Relaxed structures: amorphous Zn69W20Ge11 oxide

A learned potential made each cell by melting and quenching, and DFT then relaxed it at 0 K.

A cell of the glass, with its volume free (Ge4O59W8Zn27), relaxed in r2SCAN+rVV10:
98
Lattice="10.9403 0 0 0 10.9403 0 0 0 10.9403" pbc="T T T"
O 4.324 3.951 0.208
O 2.594 6.293 0.323
O 9.169 8.763 0.261
Zn 4.678 5.999 0.41
W 3.66 0.078 0.505
O 5.291 0.829 0.585
Zn 2.577 3.213 0.583
O 7.228 2.697 0.671
Zn 10.35 4.36 0.7
Zn 5.305 2.793 1.264
O 9.066 5.638 1.314
O 6.629 9.521 1.382
O 10.677 10.845 1.445
O 10.103 2.499 1.546
W 8.373 2.285 1.997
O 5.251 6.693 2.038
O 3.156 10.814 2.204
Zn 0.584 1.305 2.405
O 2.014 2.624 2.427
Zn 6.059 0.16 2.541
Zn 6.401 8.049 2.547
O 7.99 0.705 2.673
O 0.257 4.745 2.693
O 5.139 1.919 3.044
O 3.091 4.924 2.993
Zn 9.436 5.922 3.13
O 7.989 3.406 3.302
Zn 3.921 6.583 3.371
Zn 3.235 1.375 3.716
W 1.639 4.209 3.706
O 10.691 7.369 3.771
O 5.859 9.774 3.956
O 2.575 7.812 4.187
O 7.586 7.768 4.169
O 0.668 0.897 4.286
Zn 6.153 2.82 4.349
O 5.808 4.672 4.705
O 8.393 5.54 4.717
O 5.166 7.213 4.809
Zn 4.175 9.007 4.773
Zn 10.432 10.486 4.897
O 2.282 2.917 4.979
O 10.715 3.41 5.007
O 1.49 5.552 5.018
W 0.947 7.508 5.042
Ge 7.206 9.294 5.042
O 3.595 0.032 5.08
O 8.559 10.396 5.108
W 6.655 6.16 5.19
Zn 8.766 3.7 5.386
O 0.679 9.176 5.688
Ge 0.722 2.03 5.786
O 7.35 2.389 5.755
Zn 8.433 0.92 6.462
O 10.368 0.956 6.591
Zn 0.038 4.845 6.644
O 0.104 6.791 6.62
O 6.652 9.004 6.637
O 3.588 8.897 6.67
O 2.066 1.192 6.768
O 6.717 6.157 6.94
W 3.293 10.647 6.93
O 9.164 4.398 7.221
Zn 2.803 3.136 7.331
Zn 6.222 2.4 7.41
O 0.856 3.232 7.405
O 4.603 3.287 7.509
O 4.73 0.28 7.818
Zn 0.235 10.769 7.915
O 7.436 0.977 8.113
Zn 6.47 10.253 8.068
Zn 10.762 7.671 8.317
O 2.05 10.213 8.269
Zn 6.523 7.155 8.744
O 1.904 7.257 8.681
Ge 8.398 4.565 8.775
O 2.712 4.692 8.777
O 10.165 9.379 8.831
O 6.906 3.631 8.913
Zn 4.94 4.428 9.022
Zn 0.19 2.766 9.211
O 8.202 6.235 9.289
O 5.081 6.249 9.534
Zn 2.521 8.808 9.498
O 6.801 8.984 9.486
O 10.91 0.845 9.747
O 10.828 6.168 9.742
Zn 7.954 1.926 9.755
O 9.375 3.453 9.834
W 1.752 5.787 9.801
O 1.034 4.006 10.623
O 3.897 9.466 10.592
O 8.465 0.21 10.675
O 2.62 1.316 10.703
W 10.502 10.247 10.701
Zn 9.229 6.848 10.824
O 1.066 9.307 10.778
Ge 7.599 9.623 10.894

A cell of the glass, with its volume free (Ge5O62W8Zn28), relaxed in r2SCAN+rVV10:
103
Lattice="11.2794 0 0 0 11.2794 0 0 0 11.2794" pbc="T T T"
O 6.132 6.918 0.143
Zn 2.883 7.437 0.248
O 10.62 8.207 0.17
Zn 0.419 9.736 0.379
Zn 6.583 3.34 0.523
O 8.477 3.477 0.458
W 11.078 6.413 0.563
Zn 8.403 8.15 0.583
O 8.095 10.086 0.821
Zn 1.055 3.246 1.118
O 2.184 9.097 1.072
O 9.225 6.544 1.207
Zn 9.716 2.159 1.308
O 10.905 4.706 1.346
O 4.008 10.926 1.26
Zn 5.908 0.246 1.355
O 10.756 11.086 1.466
O 4.024 6.575 1.568
O 2.744 3.606 1.888
O 6.617 4.966 1.928
O 5.937 2.157 1.952
Zn 8.75 4.883 1.991
W 5.85 6.578 1.961
O 1.018 6.766 1.989
Ge 9.12 10.689 2.105
O 6.961 7.982 2.263
O 8.579 1.051 2.444
Zn 2.57 5.425 2.358
Ge 3.038 9.947 2.364
Zn 4.137 2.544 2.525
O 0.02 2.465 2.757
Zn 0.292 0.596 3.119
O 6.033 10.601 3.13
O 1.987 10.956 3.312
Zn 7.379 2.396 3.443
O 9.339 9.518 3.359
O 8.946 3.673 3.521
O 3.671 8.949 3.69
O 5.332 6.654 3.809
Zn 0.688 6.791 3.921
Ge 10.659 3.549 4.033
Zn 7.92 8.262 3.976
O 4.222 1.334 4.088
O 2.604 6.176 4.142
O 8.244 6.331 4.096
O 11.081 5.208 4.396
O 6.504 3.876 4.536
Ge 3.84 7.342 4.457
W 5.527 0.219 4.587
O 11.083 11.251 4.908
O 6.926 1.199 4.995
Zn 1.515 10.218 5.021
O 0.832 8.299 5.119
W 7.577 5.108 5.256
Zn 9.462 10.305 5.345
O 7.838 9.368 5.538
O 11.118 2.926 5.592
O 5.048 10.509 6.036
O 3.977 7.55 6.187
O 8.846 4.414 6.295
Zn 11.013 1.205 6.379
Zn 10.757 4.918 6.436
O 6.571 6.051 6.367
O 9.026 1.032 6.759
O 10.454 6.926 6.796
O 2.041 9.876 6.827
W 0.273 8.298 6.923
Zn 6.831 9.721 7.005
Zn 3.863 9.292 7.133
Zn 4.867 6.147 7.167
O 10.488 9.691 7.194
O 0.918 4.779 7.68
O 3.965 4.611 7.908
O 0.683 1.217 8.105
O 5.546 8.8 8.161
Zn 0.919 3.066 8.274
O 1.283 7.845 8.349
O 6.932 11.206 8.269
W 8.664 1.729 8.375
O 4.673 1.884 8.414
Zn 1.868 10.985 8.366
O 9.903 3.016 8.642
O 7.174 2.581 8.667
Zn 0.957 6.034 9.047
O 5.698 6.264 8.973
O 3.874 10.765 8.965
Ge 5.408 0.375 9.053
W 4.107 3.422 9.208
O 9.232 0.569 9.729
W 5.8 7.84 9.744
O 2.451 3.113 9.757
O 7.469 8.616 10.02
Zn 11.276 0.891 10.063
O 10.553 5.673 10.165
Zn 7.799 10.596 10.228
O 1.335 10.765 10.259
Zn 9.85 3.915 10.42
O 4.202 8.434 10.453
O 5.11 3.8 10.623
O 6.063 0.364 10.684
Zn 3.239 10.304 10.805
O 1.55 6.308 10.866
O 11.102 2.427 11.17

A cell of the glass, with its volume free (Ge4O60W8Zn28), relaxed in r2SCAN+rVV10:
100
Lattice="10.771 0 0 0 10.771 0 0 0 10.771" pbc="T T T"
Zn 6.177 1.231 0.135
W 0.129 6.785 0.107
O 1.858 0.562 0.175
W 6.745 8.25 0.189
O 3.999 5.271 0.438
O 7.7 6.776 0.39
Zn 10.451 3.263 0.483
O 5.033 7.924 0.519
O 1.192 8.497 0.576
O 9.051 1.89 1.083
O 6.371 4.182 1.204
O 7.32 9.485 1.323
Zn 2.662 4.082 1.402
O 3.501 2.123 1.474
O 10.082 7.25 1.75
O 0.133 10.547 1.775
O 0.93 2.931 1.894
O 6.538 1.424 1.996
Zn 1.62 1.183 2.197
Zn 8.465 6.196 2.201
Zn 7.865 2.962 2.257
O 9.362 4.445 2.323
O 1.437 5.308 2.463
Zn 0.302 8.784 2.615
Zn 9.688 0.853 2.787
Zn 4.745 1.487 2.77
Ge 5.834 4.843 2.813
O 4.762 10.195 2.827
O 6.617 6.397 2.931
Zn 6.771 10.413 2.95
O 4.144 4.567 3.246
W 0.187 4.173 3.421
O 2.266 10.707 3.436
Zn 2.861 6.254 3.47
O 4.265 7.666 3.499
O 1.848 8.084 3.667
O 6.883 3.805 3.772
W 3.428 9.348 3.771
O 9.919 2.507 3.854
O 8.482 10.606 3.867
O 1.559 3.421 4.448
Zn 6.041 7.551 4.468
O 10.403 9.283 4.459
O 10.488 5.433 4.608
O 4.875 1.749 4.676
Zn 3.591 3.36 4.749
O 8.186 7.467 4.78
O 6.631 9.424 4.863
W 8.695 9.189 5.175
Zn 6.484 2.745 5.284
Zn 0.856 7.886 5.327
O 2.857 5.959 5.45
O 3.781 9.617 5.48
Zn 5.448 0.032 5.583
Zn 9.372 2.109 5.65
Zn 9.227 6.096 6.035
O 7.658 1.535 6.095
O 5.164 7.16 6.265
Zn 1.401 3.475 6.446
O 8.636 4.238 6.536
O 10.059 7.797 6.453
O 3.27 3.219 6.594
O 8.549 9.856 6.833
O 0.065 2.021 6.878
W 3.428 6.849 6.9
O 1.973 7.951 7.009
O 6.01 3.579 7.103
O 5.379 0.401 7.506
Zn 4.457 2.118 7.463
O 7.616 6.344 7.492
Zn 7.377 0.483 7.66
O 0.557 4.698 7.695
W 7.337 4.551 7.863
Zn 6.154 7.476 7.98
Zn 0.089 8.488 8.016
Zn 0.861 0.868 8.122
O 3.444 5.583 8.137
Zn 10.049 3.414 8.236
O 2.806 1.275 8.574
O 4.213 8.033 8.553
Zn 4.65 9.876 8.746
O 0.953 9.923 8.927
Zn 1.883 4.763 9.024
O 8.254 3.705 9.139
O 6.085 5.339 9.235
O 6.764 8.861 9.239
O 7.51 1.013 9.524
O 10.047 7.527 9.537
O 10.406 1.971 9.602
O 4.985 2.758 9.955
O 2.329 3.299 10.207
O 1.824 6.381 10.22
Zn 3.633 7.053 10.229
O 4.557 0.279 10.331
Ge 9.062 1.027 10.3
W 3.227 1.656 10.311
O 9.579 10.143 10.351
Ge 5.342 4.415 10.523
O 10.393 5.072 10.693
Ge 0.571 10.032 10.74

A cell of the glass, with its volume free (Ge4O59W8Zn27), relaxed in r2SCAN+rVV10:
98
Lattice="11.0464 0 0 0 11.0464 0 0 0 11.0464" pbc="T T T"
O 0.175 1.004 0.414
Zn 9.464 4.306 0.549
Zn 2.476 8.915 0.469
Zn 2.108 1.049 0.657
O 3.164 4.584 0.693
Zn 2.221 6.187 0.931
Zn 7.036 1.162 1.323
O 8.656 10.913 1.281
O 9.116 2.566 1.448
O 3.877 1.619 1.461
Ge 9.956 1.043 1.613
Zn 6.892 6.103 1.56
O 6.022 7.862 1.627
O 8.558 5.273 1.897
Zn 7.352 9.362 1.85
O 5.723 10.705 1.863
O 2.623 7.759 2.021
O 0.691 5.987 2.192
O 2.448 10.648 2.197
Zn 4.557 3.316 2.289
O 6.48 2.358 2.636
O 5.747 4.907 2.621
O 0.118 8.874 2.721
Zn 4.447 7.81 2.769
W 4.174 10.993 2.803
Zn 8.068 3.4 2.943
O 10.671 0.878 3.211
W 0.826 7.374 3.351
O 8.269 8.789 3.442
Zn 0.905 10.512 3.472
Zn 9.277 5.629 3.696
O 4.27 9.507 3.873
O 4.246 1.157 4.05
O 3.947 3.905 4.128
O 9.477 3.771 4.211
O 7.456 6.167 4.332
O 4.622 6.654 4.294
Zn 6.207 1.742 4.467
W 5.934 5.285 4.461
Zn 10.424 2.262 4.644
O 10.617 6.712 4.571
O 2.069 7.752 4.587
O 7.289 0.119 4.694
O 6.539 3.624 5.029
W 7.838 9.492 5.035
O 1.594 2.181 5.072
O 1.818 10.412 5.193
Ge 2.735 3.517 5.313
O 1.721 4.971 5.353
Zn 3.125 6.293 5.485
Zn 3.304 9.213 5.739
O 6.561 8.508 5.786
Ge 1.292 0.733 6.14
O 10.606 0.965 6.103
O 9.27 9.558 6.07
O 5.37 1.521 6.243
Zn 0.055 5.589 6.195
O 5.485 5.504 6.362
O 3.507 3.399 6.896
Zn 5.493 3.63 6.893
O 3.543 7.554 6.89
Zn 5.514 7.363 6.958
O 4.619 10.142 7.049
O 9.671 4.851 7.301
Zn 9.403 0.101 7.387
W 5.661 0.458 7.626
O 2.052 0.744 7.691
O 1.012 6.389 7.73
O 7.331 10.907 7.732
O 0.687 3.282 8.013
O 9.279 2.112 8.234
O 6.36 2.518 8.194
Zn 2.483 2.573 8.264
O 2.096 8.965 8.324
W 10.083 3.649 8.565
W 2.34 7.188 8.569
O 6.107 7.972 8.677
Zn 3.1 10.511 8.827
O 3.655 5.958 8.984
O 9.834 10.384 9.094
O 4.707 0.596 9.235
Ge 7.075 2.864 9.75
O 8.414 4.004 9.831
Zn 0.352 10.678 9.929
O 2.602 2.345 10.135
Zn 8.357 10.72 10.18
O 10.897 4.191 10.308
Zn 4.551 5.002 10.396
O 1.788 7.278 10.363
W 5.932 8.029 10.432
O 7.271 1.268 10.463
O 2.106 10.488 10.528
O 4.306 8.724 10.622
Zn 4.456 1.909 10.652
O 5.671 3.434 10.693
O 6.087 6.216 10.739
Zn 1.648 3.852 10.773
O 7.312 9.164 10.825

A cell of the glass, with its volume free (Ge5O62W8Zn28), relaxed in r2SCAN+rVV10:
103
Lattice="11.0082 0 0 0 11.0082 0 0 0 11.0082" pbc="T T T"
O 8.253 8.665 0.152
O 2.695 8.158 0.276
O 0.043 2.544 0.496
Zn 6.48 9.49 0.466
O 10.78 7.564 0.638
O 9.168 0.526 0.658
O 4.603 6.016 0.747
O 2.889 1.953 1.038
Zn 0.969 4.1 1.149
Zn 4.716 1.006 1.387
W 7.824 1.464 1.373
O 8.297 3.236 1.497
O 6.509 0.133 1.577
O 8.178 6.536 1.681
Zn 3.777 7.486 1.843
Zn 9.284 8.222 1.767
O 5.333 8.64 2.022
O 0.992 0.195 2.052
O 5.731 2.522 2.384
O 10.739 4.935 2.385
Zn 8.748 4.885 2.465
Zn 6.568 7.169 2.53
W 2.033 1.473 2.722
O 1.947 3.458 2.775
O 3.606 0.43 2.907
Zn 10.251 0.174 2.955
O 9.162 9.47 3.146
O 8.341 1.13 3.177
O 6.353 5.255 3.172
O 0.025 2.06 3.314
O 3.167 6.67 3.461
O 0.918 8.279 3.632
Zn 4.674 9.932 3.585
W 5.74 3.691 3.736
Ge 10.894 3.783 3.72
Zn 7.676 10.294 3.927
Zn 2.525 4.907 4.018
O 9.206 3.923 4.273
O 4.149 3.963 4.43
O 6.725 7.925 4.352
Ge 2.333 7.877 4.51
O 2.024 1.304 4.636
Zn 10.384 8.814 4.635
O 6.06 10.803 4.64
Zn 8.646 2.172 4.8
O 3.458 9.17 4.917
O 10.596 10.723 4.907
O 0.84 4.596 5.008
O 6.758 3.078 5.089
Ge 0.716 0.752 5.703
O 4.496 1.52 5.933
Zn 0.129 6.223 5.946
O 9.803 7.533 5.873
O 1.982 6.992 6.017
W 6.645 7.335 6.043
O 7.965 0.785 6.09
O 7.326 5.719 6.186
Ge 6.136 0.645 6.265
O 10.614 2.03 6.316
Zn 3.432 10.16 6.64
O 4.991 7.271 6.677
O 2.52 3.271 6.808
Zn 0.645 3.558 6.924
Zn 6.908 3.932 6.969
O 1.656 10.988 6.969
O 7.503 8.542 7.088
O 5.287 10.383 7.229
W 4.124 2.744 7.274
O 5.031 4.273 7.265
Zn 8.916 1.735 7.47
Zn 3.099 7.237 7.545
O 10.872 5.163 7.604
Zn 9.497 8.185 7.632
O 6.221 1.902 7.681
O 8.471 3.679 8.038
O 2.92 9.054 8.299
Zn 6.301 9.273 8.415
Zn 1.03 9.763 8.413
Ge 9.434 5.106 8.569
O 10.168 9.632 8.616
O 8.743 6.719 8.716
O 0.766 2.79 8.88
O 3.882 2.105 8.95
O 3.63 6.004 9.015
O 0.943 7.409 9.057
O 9.415 1.299 9.254
Zn 5.911 1.009 9.443
O 7.003 10.43 9.706
O 6.42 5.124 9.769
O 5.477 7.992 9.832
O 1.196 0.244 9.983
W 0.025 1.663 9.977
Zn 3.726 9.353 9.994
Zn 8.91 10.118 9.962
W 5.05 6.223 10.057
Zn 2.921 1.147 10.312
O 9.374 4.803 10.327
Zn 7.773 3.703 10.388
O 4.458 10.965 10.636
Zn 8.595 6.76 10.701
O 6.843 2.084 10.805
W 1.24 7.132 10.757
O 1.641 5.422 11.001

A cell of the glass, with its volume free (Ge4O59W8Zn27), relaxed in r2SCAN+rVV10:
98
Lattice="10.7715 0 0 0 10.7715 0 0 0 10.7715" pbc="T T T"
O 7.053 8.926 0.003
O 7.237 5.852 0.336
Zn 2.276 2.751 0.433
O 3.531 1.313 0.502
O 5.508 3.626 0.573
Zn 1.484 5.45 0.601
O 9.759 7.257 0.556
W 9.053 5.637 0.719
Zn 2.361 10.567 0.675
O 4.662 6.511 0.806
Zn 7.939 2.195 0.869
O 6.469 0.959 0.98
Zn 6.38 7.425 1.18
Zn 3.113 7.537 1.166
O 10.605 4.86 1.424
O 9.751 1.507 1.459
O 2.997 4.387 1.531
Ge 4.705 4.899 1.482
O 3.616 9.319 1.577
O 0.722 10.019 1.582
Zn 4.972 1.919 1.803
O 8.373 3.851 1.772
Zn 0.029 8.119 1.914
O 8.998 9.394 1.999
Zn 7.113 10.179 2.02
O 1.32 2.573 2.32
O 1.621 6.961 2.336
W 10.03 0.02 2.465
O 5.972 8.697 2.573
Zn 10.207 3.321 2.663
O 8.477 6.305 2.689
O 5.468 5.091 3.063
O 4.095 2.68 3.313
Zn 7.211 4.214 3.261
W 4.363 9.632 3.26
Ge 2.483 3.395 3.372
O 5.427 0.308 3.458
O 8.297 0.458 3.457
O 2.884 10.493 3.841
O 10.426 7.603 3.875
O 2.598 5.068 4.043
Ge 1.184 6.329 3.953
O 0.01 0.056 4.102
O 10.621 5.153 4.251
Zn 1.627 0.924 4.522
O 6.964 2.591 4.478
O 9.758 2.651 4.533
W 8.903 6.645 4.485
O 4.325 8.421 4.611
Zn 5.179 1.868 4.738
Ge 8.386 1.592 4.821
Zn 4.471 5.104 4.751
O 7.656 5.258 4.874
O 7.891 8.135 4.901
O 1.891 2.714 4.975
O 1.63 7.057 5.48
Zn 6.046 7.879 5.507
Zn 0.259 3.674 5.63
O 4.914 3.612 6.024
O 4.978 6.398 6.085
Zn 3.326 7.524 6.153
O 8.485 0.581 6.304
O 4.403 1.109 6.323
O 9.362 6.438 6.338
Zn 6.831 4.293 6.352
Zn 8.103 9.473 6.503
Zn 0.432 6.444 6.868
O 6.142 9.268 6.885
O 8.002 2.912 7.02
Zn 4.454 10.209 7.231
O 0.618 4.536 7.331
O 2.967 9.002 7.41
W 4.254 2.593 7.568
Zn 4.968 5.999 8.019
O 2.678 2.108 8.123
O 6.843 5.174 8.133
Zn 8.422 6.296 8.118
O 2.865 6.59 8.091
O 8.126 8.236 8.138
W 8.377 1.652 8.249
O 0.364 7.943 8.184
O 4.151 4.282 8.448
O 10.13 1.819 8.504
Zn 2.268 4.74 8.451
O 7.741 0.011 8.74
O 5.564 2.024 8.661
W 1.99 8.182 8.834
Zn 10.566 3.708 8.955
O 5.589 7.498 9.029
W 6.599 8.948 9.032
O 5.123 10.12 9.125
O 7.878 2.647 9.725
O 9.354 5.126 9.697
Zn 6.596 4.261 9.816
O 2.025 9.697 9.778
O 1.407 3.97 10.028
Zn 5.213 0.889 10.217
O 1.941 7.13 10.434
